Relaxed structures: P63mc ZnO(10-10) on F-43m SiC(111)B

2 cells of ZnO(10-10) on 4 of SiC(111)B, with [1-213] along [10-1]; the film is strained by +2.4% and −4.8% in the plane and +1.6% along its normal. The learned potential PET-MAD placed the film on the substrate, for up to three pairs of terminations. DFT then relaxed up to 6 Å on each side of the interface, with the rest of the substrate held and the rest of the film rigid, and the same atoms of each slab alone.

The strained slab of P63mc ZnO(10-10) alone (32 O and 32 Zn atoms), relaxed in r2SCAN+rVV10:
64
Lattice="6.1523 0 0 -3.0762 5.3281 0 0 0 34.56" pbc="T T F"
O 2.778 0.925 6.832
O -1.837 3.589 6.832
Zn 4.326 0.034 7.196
Zn -0.289 2.698 7.196
Zn 2.96 2.595 7.723
Zn -1.654 5.26 7.723
O -0.27 0.911 7.87
O 1.269 3.574 7.87
O 3.571 2.24 9.646
O -1.044 4.904 9.646
Zn 5.262 1.263 9.743
Zn 0.648 3.928 9.744
Zn 2.218 1.243 10.65
O 0.509 2.232 10.694
Zn 3.756 3.908 10.65
O 2.047 4.896 10.694
O 2.799 0.906 12.505
Zn -0.107 2.579 12.515
O -1.815 3.57 12.505
Zn 1.431 5.243 12.515
O -0.279 0.904 13.523
Zn 2.97 2.58 13.513
O 1.259 3.568 13.523
Zn -1.644 5.245 13.513
O 3.568 2.238 15.348
O -1.046 4.902 15.348
Zn 5.276 1.247 15.359
Zn 0.662 3.911 15.359
Zn 2.201 1.248 16.356
O 0.49 2.236 16.367
Zn 3.739 3.913 16.356
O 2.029 4.9 16.367
O 2.799 0.906 18.192
Zn -0.107 2.579 18.203
O -1.815 3.57 18.192
Zn 1.431 5.243 18.203
O -0.279 0.904 19.21
Zn 2.97 2.58 19.2
O 1.259 3.568 19.21
Zn -1.644 5.245 19.2
Zn 5.276 1.247 21.046
O 3.568 2.238 21.036
Zn 0.662 3.911 21.046
O -1.046 4.902 21.036
Zn 2.201 1.248 22.044
Zn 3.739 3.913 22.044
O 0.49 2.236 22.054
O 2.029 4.9 22.054
O 2.817 0.899 23.866
Zn -0.089 2.574 23.909
O -1.797 3.563 23.866
Zn 1.449 5.238 23.909
Zn 2.955 2.595 24.816
Zn -1.659 5.259 24.816
O -0.275 0.906 24.913
O 1.263 3.57 24.913
O 3.575 2.241 26.69
O -1.039 4.905 26.69
Zn 5.267 1.261 26.837
Zn 0.653 3.925 26.837
Zn 2.018 1.364 27.363
Zn 3.556 4.029 27.363
O 0.47 2.255 27.728
O 2.008 4.919 27.728
